Relaxed structures: amorphous Si44Y28Mg20Ta8 oxynitride with 17% N

A learned potential made each cell by melting and quenching, and set its density. DFT then relaxed only the atoms.

A cell of the glass (Mg6N8O41Si13Ta3Y9), relaxed in r2SCAN:
80
Lattice="10.1183 0 0 0 10.1183 0 0 0 10.1183" pbc="T T T"
N 8.082 4.939 0.076
O 1.319 5.954 0.063
O 7.192 0.112 0.38
O 9.021 7.439 0.538
O 3.885 7.681 0.507
O 3.758 0.113 0.919
Y 1.512 3.77 0.928
Mg 2.241 8.889 0.914
Si 4.44 1.55 0.987
O 0.427 10.062 1.067
Si 7.379 1.578 1.222
Y 5.666 8.847 1.264
O 3.554 2.627 1.799
Si 8.009 4.661 1.829
Mg 0.281 6.532 1.888
O 5.798 1.281 1.951
O 7.194 3.186 2.001
Y 4.844 4.579 2.22
O 9.613 4.554 2.243
Si 10.081 0.7 2.425
O 8.467 1.14 2.388
O 2.533 5.173 2.436
O 0.873 2.064 2.656
N 6.925 5.624 2.664
N 1.936 7.838 2.89
O 6.689 8.271 3.114
Si 2.859 6.469 3.401
N 4.543 6.436 3.623
Si 6.221 6.792 3.661
Mg 8.554 8.361 3.753
N 10.079 9.792 3.78
Y 3.191 1.765 4.016
O 9.726 6.813 3.965
O 4.802 3.4 4.134
Si 1.38 8.912 4.145
Y 6.64 2.2 4.236
Mg 0.268 3.262 4.182
O 2.589 9.841 4.712
O 5.132 0.731 4.816
O 2.236 5.944 4.909
O 8.778 2.193 5.341
O 1.878 2.797 5.252
O 6.56 6.699 5.286
O 6.965 3.97 5.54
Ta 0.473 6.239 5.564
O 8.052 8.604 5.62
N 9.727 4.571 5.688
O 0.919 8.316 5.69
Y 5.028 4.993 5.804
Si 8.42 3.638 6.15
Y 9.334 0.138 6.207
Si 5.181 0.539 6.439
O 6.468 1.383 6.896
Ta 6.989 7.837 6.992
O 5.443 9.097 6.971
O 3.704 0.895 7.059
Y 2.453 9.192 7.113
O 0.945 0.612 7.381
Y 1.883 2.546 7.39
O 4.206 3.715 7.452
O 0.7 6.367 7.515
O 5.519 6.478 7.477
O 8.222 3.506 7.749
O 8.216 9.455 8.026
O 8.165 6.76 8.081
O 3.037 7.004 8.186
Mg 7.1 0.875 8.659
Si 1.505 6.845 8.846
Si 4.251 3.473 9.053
O 1.238 8.447 9.165
O 0.18 3.359 9.301
Si 8.718 3.623 9.286
Ta 4.709 6.576 9.293
O 2.733 2.977 9.383
O 5.093 2.133 9.692
Si 7.936 6.611 9.736
Mg 9.468 9.164 9.715
O 8.003 2.254 9.922
N 6.401 7.344 9.883
N 4.654 4.81 9.996

A cell of the glass (Mg6N8O39Si14Ta2Y8), relaxed in r2SCAN:
77
Lattice="9.9852 0 0 0 9.9852 0 0 0 9.9852" pbc="T T T"
O 6.415 2.203 0.293
Si 9.117 9.483 0.376
O 5.844 7.742 0.474
Mg 7.518 6.573 0.605
O 1.901 1.734 0.699
Si 0.299 2.078 0.955
Y 2.959 3.935 0.975
O 9.288 5.572 1.031
Si 6.254 3.616 1.14
O 3.09 6.217 1.211
O 8.791 8.146 1.218
N 9.269 0.829 1.368
O 4.863 3.656 1.899
Si 5.837 8.206 2.038
Y 3.09 0.241 2.051
O 7.624 3.637 2.093
O 1.837 8.393 2.14
N 0.36 3.287 2.199
Si 9.085 4.455 2.209
Mg 7.548 1.357 2.282
N 6.065 9.863 2.312
Si 2.911 7.187 2.518
O 4.283 8.061 2.648
O 6.819 7.107 2.707
Y 9.945 7.316 2.799
O 9.132 5.354 3.568
O 1.635 1.294 3.696
Si 1.014 2.784 3.752
O 2.384 3.768 3.768
N 2.245 6.524 3.922
Si 5.741 0.306 3.978
O 4.175 0.762 3.998
O 6.916 1.466 4.237
Si 2.912 5.098 4.555
O 4.545 5.141 4.596
Mg 7.129 7.502 4.558
O 9.035 8.184 4.57
O 9.907 3.068 4.891
N 6.067 9.143 5.218
Mg 2.725 0.798 5.363
O 6.878 5.871 5.681
Y 8.949 4.846 5.779
Si 5.285 5.61 6.003
Si 9.736 8.315 6.028
O 2.464 5.014 6.14
O 1.137 9.132 6.091
Y 7.696 1.185 6.329
Mg 2.415 7.334 6.258
O 0.057 6.796 6.547
Si 5.044 8.625 6.453
N 4.509 7.011 6.605
O 3.689 9.504 6.673
O 8.479 8.962 6.928
O 2.541 2.09 7.002
N 4.977 4.31 7.129
O 9.658 1.497 7.447
N 7.815 3.37 7.446
Ta 3.063 3.777 7.631
O 0.21 4.311 7.589
O 5.988 1.439 7.769
O 6.005 8.673 7.89
Si 9.407 2.958 8.065
Si 7.602 8.439 8.232
O 2.151 7.609 8.255
Y 2.025 9.973 8.302
Ta 6.122 3.248 8.353
O 8.13 7.01 8.698
Y 0.456 6.313 8.769
O 2.316 4.905 9.018
O 4.065 3.056 9.148
Y 4.045 7.319 9.211
O 0.33 9.14 9.347
O 7.735 9.624 9.369
Mg 5.702 0.328 9.525
O 9.698 2.935 9.669
O 3.763 9.561 9.794
O 6.434 4.708 9.915

A cell of the glass (Mg7N9O40Si14Ta2Y9), relaxed in r2SCAN:
81
Lattice="10.1474 0 0 0 10.1474 0 0 0 10.1474" pbc="T T T"
Y 2.942 0.938 0.311
O 8.944 1.364 0.353
O 9.363 4.934 0.607
O 7.158 3.409 0.74
O 4.56 4.78 0.755
N 6.251 0.858 0.916
O 8.711 8.02 0.976
Si 7.57 1.87 1.119
Y 0.638 6.573 1.224
O 1.031 9.711 1.191
O 0.513 2.857 1.818
O 3.504 9.703 2.033
Mg 9.874 0.931 2.339
Y 8.107 4.271 2.482
Si 1.964 9.345 2.519
Mg 4.253 4.573 2.648
O 6.634 7.958 2.64
Si 8.289 8.007 2.574
O 8.121 2.033 2.671
O 1.74 7.764 2.794
Y 5.521 10.028 2.814
O 2.983 2.915 2.932
Si 1.484 3.523 2.917
O 1.531 5.153 2.877
N 8.928 6.488 3.14
O 8.864 9.366 3.295
O 3.883 6.259 3.642
N 1.488 0.318 3.7
N 5.892 4.114 3.852
O 4.726 1.471 4.181
Mg 5.563 7.054 4.204
O 0.926 3.007 4.365
Ta 2.22 6.453 4.555
O 5.035 8.864 4.626
Ta 2.47 1.604 4.848
Si 9.181 6.254 4.805
Si 5.069 2.902 4.895
O 8.326 4.757 5.076
Si 6.684 4.567 5.326
O 0.464 5.597 5.304
O 1.583 8.03 5.384
Y 9.92 9.544 5.384
N 3.572 3.209 5.673
O 8.914 7.529 5.712
O 6.128 5.983 5.864
Si 4.821 9.623 6.018
O 3.39 0.262 6.128
N 6.345 3.075 6.103
O 1.145 1.356 6.19
O 6.134 0.379 6.337
Y 10.012 3.302 6.295
N 2.943 5.907 6.287
O 8.554 1.521 6.501
Si 6.981 1.681 6.864
Si 3.113 4.293 6.949
O 4.721 8.385 7.088
Mg 4.885 6.348 7.392
O 1.622 3.846 7.515
Y 1.17 7.095 7.451
O 0.225 9.153 7.504
Mg 1.905 0.109 7.571
O 9.207 4.22 8.255
N 4.199 4.55 8.296
O 6.651 1.749 8.484
O 2.566 8.489 8.572
Si 4.187 8.622 8.674
O 9.775 6.783 9.027
N 4.533 0.05 9.118
O 1.199 1.069 9.139
O 7.272 9.39 9.121
Si 8.844 5.454 9.257
O 7.265 5.795 9.291
O 4.996 7.394 9.322
Si 6.168 0.43 9.412
Mg 5.978 4.258 9.548
Y 9.569 9.608 9.496
Y 0.574 3.122 9.685
Si 3.361 4.578 9.812
Mg 6.871 7.629 9.945
O 2.029 5.524 9.971
O 2.756 3.07 10.129

A cell of the glass (Mg6N8O41Si13Ta3Y9), relaxed in r2SCAN:
80
Lattice="10.1183 0 0 0 10.1183 0 0 0 10.1183" pbc="T T T"
Y 9.179 8.105 0.003
O 5.807 0.033 0.056
O 7.067 7.586 0.098
N 7.9 1.973 0.298
O 4.702 3.793 0.428
O 9.596 5.992 0.44
O 4.622 7.083 0.409
Mg 2.087 2.576 0.512
O 0.373 1.46 0.936
Si 6.058 6.927 1.157
O 1.974 4.394 1.272
Si 9.024 2.198 1.483
Mg 4.454 0.114 1.58
O 6.443 5.427 1.579
O 9.348 3.759 1.744
O 3.53 1.908 1.759
Si 4.611 3.163 1.931
Ta 0.507 5.315 1.926
O 1.551 7.062 1.913
O 6.144 2.826 2.418
O 8.752 8.73 2.391
O 2.585 9.464 2.368
O 6.105 7.883 2.527
Y 0.327 0.096 2.86
O 8.686 1.417 2.884
Si 2.288 7.987 3.016
O 4.094 3.926 3.295
Si 7.573 8.07 3.293
O 5.088 0.391 3.418
O 7.968 6.478 3.556
Mg 6.784 1.38 3.689
Y 6.246 4.69 3.807
N 0.457 5.439 3.859
O 3.455 7.376 3.926
O 1.048 8.44 4.095
Y 3.446 1.64 4.331
Mg 4.925 8.795 4.388
O 1.117 1.284 4.56
Si 9.14 5.862 4.595
O 7.094 8.824 4.649
N 8.182 4.681 5.356
O 5.153 5.764 5.413
N 6.118 2.504 5.495
Y 2.774 5.622 5.532
O 9.328 7.229 5.528
Si 0.54 8.218 5.647
O 3.773 9.934 5.71
O 8.841 1.852 5.896
Si 0.222 1.185 5.95
O 9.904 9.655 6.014
N 3.293 3.156 6.21
Ta 7.784 3.342 6.578
O 1.169 4.504 6.717
N 1.635 7.58 6.678
Y 7.727 8.56 6.903
Ta 5.007 2.674 7.044
Si 5.381 5.78 7.044
N 0.967 1.716 7.337
Si 1.908 3.13 7.293
Si 4.202 9.903 7.274
O 5.759 9.482 7.387
O 3.839 5.854 7.593
O 6.25 7.013 7.562
N 5.989 4.289 7.652
O 4.021 1.23 7.966
O 8.621 3.95 8.199
O 9.006 7.344 8.154
O 6.566 1.944 8.311
Y 0.026 5.594 8.254
Si 1.901 8.151 8.27
O 3.454 8.799 8.281
O 8.227 9.97 8.847
Mg 10.101 0.82 8.917
O 2.207 3.523 8.879
O 0.894 9.208 9.022
Mg 5.484 8.296 9.064
O 1.755 6.797 9.176
Si 7.04 0.863 9.473
Y 3.329 5.418 9.744
Y 6.977 3.936 9.88

A cell of the glass (Mg6N8O39Si14Ta2Y8), relaxed in r2SCAN:
77
Lattice="9.9852 0 0 0 9.9852 0 0 0 9.9852" pbc="T T T"
N 9.807 4.71 0.074
N 9.049 7.467 0.184
O 7.084 5.414 0.333
Y 9.702 1.799 0.551
Si 3.596 6.647 0.652
O 7.909 0.607 0.844
Si 3.788 3.691 0.882
Ta 6.756 9.188 0.892
O 1.107 0.088 1.098
O 2.122 3.723 1.225
O 2.018 6.606 1.176
O 5.123 9.787 1.497
Si 9.006 7.496 1.892
Ta 0.531 4.623 2.031
O 4.566 6.742 1.975
O 4.73 3.827 2.195
O 7.381 7.921 2.256
N 9.518 3.056 2.435
Y 6.402 5.427 2.458
O 8.951 5.948 2.482
Si 1.222 9.539 2.675
O 2.697 8.863 2.834
N 9.95 8.417 2.937
O 7.017 3.51 3.558
O 1.427 5.196 3.57
Y 2.852 6.79 3.616
Mg 4.426 9.501 3.572
O 1.288 0.87 3.654
Mg 5.137 2.667 3.748
Si 8.489 2.845 3.741
O 5.798 0.774 4.216
O 8.358 1.277 4.171
Mg 8.631 7.808 4.477
O 3.229 2.526 4.597
O 6.975 6.395 4.733
O 4.73 7.934 4.736
O 4.498 5.351 4.778
Si 2.212 1.29 4.945
Si 7.17 0.597 5.057
O 9.178 3.63 5.064
O 3.144 0.033 5.331
Si 5.439 6.587 5.316
O 7.646 9.112 5.587
Mg 3.241 4.077 5.793
O 2.296 7.031 5.837
Mg 8.182 5.337 5.988
O 9.57 6.799 5.958
N 1.073 1.676 6.241
Si 0.189 3.176 6.324
O 7.025 1.457 6.43
Si 1.051 6.264 6.542
O 6.775 4.171 6.581
N 1.227 4.507 6.588
O 5.374 6.815 6.941
Y 3.822 8.764 6.917
Si 7.313 2.807 7.23
O 8.939 2.969 7.466
O 4.148 3.446 7.471
Y 8.176 8.343 7.746
Si 1.007 0.852 7.795
O 4.653 0.655 8.03
O 8.068 6.065 8.092
O 1.176 6.609 8.14
O 2.166 9.719 8.125
O 9.673 9.909 8.192
Si 4.715 2.232 8.441
Y 5.784 5.169 8.412
O 6.384 2.718 8.589
O 1.089 2.108 8.841
Y 1.739 4.385 8.926
O 6.541 8.653 9.121
Si 8.579 5.829 9.675
O 3.575 7.994 9.656
Y 1.237 8.213 9.65
N 3.915 5.146 9.849
Mg 3.833 0.195 9.937
N 4 2.297 9.959

A cell of the glass (Mg6N8O41Si13Ta3Y9), relaxed in r2SCAN:
80
Lattice="10.1183 0 0 0 10.1183 0 0 0 10.1183" pbc="T T T"
Y 4.764 0.968 0.214
O 6.925 9.779 0.16
N 5.262 7.532 0.255
O 6.739 2.412 0.538
Y 1.478 2.595 0.635
O 0.402 6.771 0.813
O 9.621 9.292 0.774
O 7.857 7.299 0.941
O 2.643 0.096 1.153
O 3.553 2.659 1.334
Y 6.69 4.713 1.381
O 4.177 5.351 1.375
Si 9.391 7.783 1.383
Y 8.253 0.898 1.703
Si 4.494 6.914 1.7
O 9.801 2.327 1.764
N 3.237 7.818 2.288
O 1.448 4.122 2.403
O 4.779 0.112 2.519
Si 3.218 9.482 2.521
O 5.797 6.711 2.764
Ta 3.713 3.888 2.874
O 8.22 4.154 2.924
Y 1.457 6.402 2.869
O 5.575 3.871 3.01
O 9.585 7.58 2.972
O 6.894 1.445 3.41
Ta 9.959 3.59 3.526
O 9.096 10.082 3.63
Si 5.819 0.332 3.815
O 6.579 8.959 3.821
O 3.196 5.464 3.914
O 2.611 9.827 3.956
Si 6.019 7.444 4.215
O 0.63 1.998 4.331
O 3.56 2.865 4.418
Mg 6.842 3.501 4.454
Mg 8.558 8.251 4.527
N 0.283 5.145 4.58
Mg 2.41 1.405 4.729
O 7.224 6.829 5.088
O 4.7 7.587 5.101
O 5.128 0.666 5.227
Ta 9.183 0.916 5.189
N 8.531 2.741 5.407
Y 3.63 5.759 6.014
O 9.865 7.457 5.982
O 5.598 4.432 6.063
Si 10.007 5.749 6.087
O 7.994 9.82 6.111
Y 4.058 9.289 6.406
O 2.242 8.117 6.454
N 0.367 0.102 6.615
Mg 4.514 2.69 6.639
O 2.831 1.179 6.709
Si 0.749 8.51 6.845
Si 8.999 3.233 7.047
N 8.859 4.957 7.044
O 1.284 5.624 7.099
N 0.637 2.84 7.213
O 3.16 3.956 7.299
Y 6.79 5.886 7.297
Si 1.359 1.281 7.439
O 4.637 6.988 7.716
Si 1.641 4.101 7.767
N 8.177 2.245 8.208
Y 8.469 9.86 8.217
O 0.289 8.302 8.394
O 5.393 2.161 8.468
O 7.312 7.919 8.534
O 4.36 9.438 8.664
O 1.413 0.959 9.035
Si 6.798 2.842 9.025
Si 4.176 7.835 9.045
O 6.725 4.492 9.16
Mg 1.126 6.422 9.181
O 1.433 4.38 9.349
O 2.649 7.599 9.455
Mg 1.456 9.227 9.972
Si 6.822 8.14 10.073
